Relaxed structures: Fm-3m BaO(100) on Fm-3m SnF3(100)

5 cells of BaO(100) on 2 of SnF3(100), with [031] along [001]; the film is strained by −0.4% and −0.4% in the plane and +0.5% along its normal. The learned potential PET-MAD placed the film on the substrate, for up to three pairs of terminations. DFT then relaxed up to 6 Å on each side of the interface, with the rest of the substrate held and the rest of the film rigid, and the same atoms of each slab alone.

The interface (35 Ba, 60 F, 35 O and 20 Sn atoms), relaxed in r2SCAN+rVV10:
150
Lattice="6.1395 6.1395 0 -6.1395 6.1395 0 0 0 53.76" pbc="T T F"
F -0.054 0.199 7.396
F -0.054 6.338 7.396
F 1.417 4.397 9.016
F 1.417 10.536 9.016
F -1.433 4.386 9.052
Sn -3.058 8.767 9.079
Sn 3.082 8.767 9.079
F -1.433 10.525 9.052
Sn -0.009 5.793 9.225
Sn -0.009 11.933 9.225
F -4.74 7.168 9.688
F -1.421 7.159 9.725
F 1.4 7.168 9.688
F 4.718 7.159 9.725
F 0.011 5.295 11.147
F 0.011 11.434 11.147
F -3.071 9.187 11.221
F 3.069 9.187 11.221
Sn 0 0 13.251
F -1.668 1.667 13.251
F 1.668 1.667 13.251
Sn -3.07 3.07 13.251
Sn 3.07 3.07 13.251
F -4.472 4.472 13.251
F -1.667 4.472 13.251
F 1.667 4.472 13.251
F 4.472 4.472 13.251
Sn 0 6.14 13.251
F -1.667 7.807 13.251
F 1.667 7.807 13.251
F -3.07 3.07 15.234
F 3.07 3.07 15.234
F 0 0 15.609
F 0 6.14 15.609
Sn 0 0 17.592
F -1.402 1.402 17.592
F 1.402 1.402 17.592
Sn -3.07 3.07 17.592
Sn 3.07 3.07 17.592
F -4.737 4.737 17.592
F -1.402 4.737 17.592
F 1.402 4.737 17.592
F 4.737 4.737 17.592
Sn 0 6.14 17.592
F -1.402 7.542 17.592
F 1.402 7.542 17.592
F 0 0 19.575
F 0 6.14 19.575
F -3.07 3.07 19.95
F 3.07 3.07 19.95
Sn 0 0 21.933
F -1.667 1.667 21.933
F 1.667 1.667 21.933
Sn -3.07 3.07 21.933
Sn 3.07 3.07 21.933
F -4.472 4.472 21.933
F -1.667 4.472 21.933
F 1.667 4.472 21.933
F 4.472 4.472 21.933
Sn 0 6.14 21.933
F -1.667 7.807 21.933
F 1.667 7.807 21.933
F -3.057 9.14 23.855
F -3.115 3.164 23.97
F -0.086 7.146 24.242
F -4.716 6.687 24.431
F 2.11 5.493 24.519
F -0.705 11.171 24.501
F -1.219 1.579 25.017
F -0.546 4.618 25.457
Sn 0.091 0.134 25.745
Sn 0.739 6.134 25.686
Sn -2.423 3.006 25.949
F 2.125 7.607 26.208
Sn 3.587 3.798 26.845
F 1.082 11.081 26.803
F 0.554 1.543 27.032
F 4.642 5.839 26.976
F 1.667 5.037 27.135
F -0.362 6.955 27.065
O 3.619 3.857 28.836
Ba 2.288 6.647 29.427
Ba 0.935 2.797 29.457
Ba -1.319 7.556 29.539
Ba 0.018 11.44 29.45
Ba -2.617 4.084 29.616
O -1.44 1.625 29.732
O -0.165 5.192 29.819
O -3.829 6.505 29.805
O 1.102 8.928 29.774
O 2.367 6.437 32.194
O -0.195 11.367 32.214
Ba -1.372 1.568 32.301
O 1.136 2.837 32.25
O -2.602 4.038 32.273
Ba 3.547 4.032 32.32
Ba -0.11 5.253 32.344
Ba -3.833 6.515 32.345
O -1.392 7.767 32.269
Ba 1.084 8.948 32.328
O -1.367 1.578 35.099
Ba 1.089 2.806 35.099
Ba -2.595 4.034 35.099
O 3.545 4.034 35.099
O -0.139 5.262 35.099
O -3.823 6.49 35.099
Ba 2.317 6.49 35.099
Ba -1.367 7.718 35.099
O 1.089 8.946 35.099
Ba -0.139 11.401 35.099
Ba -1.367 1.578 37.872
O 1.089 2.806 37.872
O -2.595 4.034 37.872
Ba 3.545 4.034 37.872
Ba -0.139 5.262 37.872
Ba -3.823 6.49 37.872
O 2.317 6.49 37.872
O -1.367 7.718 37.872
Ba 1.089 8.946 37.872
O -0.139 11.401 37.872
O -1.367 1.578 40.645
Ba 1.089 2.806 40.645
Ba -2.595 4.034 40.645
O 3.545 4.034 40.645
O -0.139 5.262 40.645
O -3.823 6.49 40.645
Ba 2.317 6.49 40.645
Ba -1.367 7.718 40.645
O 1.089 8.946 40.645
Ba -0.139 11.401 40.645
Ba -1.365 1.582 43.433
Ba 3.547 4.038 43.433
Ba -0.137 5.266 43.433
Ba -3.82 6.493 43.433
Ba 1.091 8.949 43.433
O 1.084 2.808 43.49
O -2.6 4.036 43.49
O 2.312 6.492 43.49
O -1.372 7.719 43.49
O -0.144 11.403 43.49
O -1.366 1.569 46.03
O 3.546 4.025 46.03
O -0.138 5.253 46.03
O -3.821 6.481 46.03
O 1.09 8.937 46.03
Ba 1.089 2.805 46.174
Ba -2.595 4.033 46.174
Ba 2.317 6.489 46.174
Ba -1.367 7.717 46.174
Ba -0.139 11.401 46.174

The strained slab of Fm-3m BaO(100) alone (35 Ba and 35 O atoms), relaxed in r2SCAN+rVV10:
70
Lattice="6.1395 6.1395 0 -6.1395 6.1395 0 0 0 30.24" pbc="T T F"
Ba 1.123 2.819 6.829
Ba -2.56 4.046 6.828
Ba 2.351 6.503 6.829
Ba -1.335 7.73 6.828
Ba -0.105 11.413 6.829
O -1.328 1.586 6.969
O 3.586 4.04 6.969
O -0.099 5.267 6.969
O -3.782 6.497 6.969
O 1.129 8.953 6.969
O 1.124 2.818 9.483
O -2.559 4.046 9.484
O 2.352 6.502 9.483
O -1.333 7.73 9.483
O -0.104 11.413 9.483
Ba -1.332 1.59 9.566
Ba 3.579 4.046 9.566
Ba -0.104 5.274 9.566
Ba -3.788 6.501 9.566
Ba 1.123 8.957 9.566
O -1.331 1.59 12.351
Ba 1.124 2.818 12.351
Ba -2.559 4.046 12.351
O 3.58 4.046 12.351
O -0.103 5.274 12.351
O -3.787 6.502 12.351
Ba 2.352 6.502 12.351
Ba -1.331 7.73 12.351
O 1.124 8.958 12.351
Ba -0.103 11.414 12.351
Ba -1.331 1.59 15.125
O 1.124 2.818 15.125
O -2.559 4.046 15.125
Ba 3.58 4.046 15.125
Ba -0.103 5.274 15.125
Ba -3.787 6.502 15.125
O 2.352 6.502 15.125
O -1.331 7.73 15.125
Ba 1.124 8.958 15.125
O -0.103 11.414 15.125
O -1.331 1.59 17.898
Ba 1.124 2.818 17.898
Ba -2.559 4.046 17.898
O 3.58 4.046 17.898
O -0.103 5.274 17.898
O -3.787 6.502 17.898
Ba 2.352 6.502 17.898
Ba -1.331 7.73 17.898
O 1.124 8.958 17.898
Ba -0.103 11.414 17.898
Ba -1.329 1.594 20.686
O 1.119 2.82 20.743
O -2.565 4.048 20.743
Ba 3.583 4.05 20.686
Ba -0.101 5.278 20.686
Ba -3.785 6.505 20.686
O 2.347 6.504 20.743
O -1.337 7.732 20.743
Ba 1.127 8.961 20.686
O -0.109 11.415 20.743
O -1.33 1.581 23.283
O 3.582 4.037 23.283
O -0.102 5.265 23.283
O -3.786 6.493 23.283
O 1.126 8.949 23.283
Ba 1.124 2.817 23.427
Ba -2.56 4.045 23.427
Ba 2.352 6.501 23.427
Ba -1.332 7.729 23.427
Ba -0.104 11.413 23.427
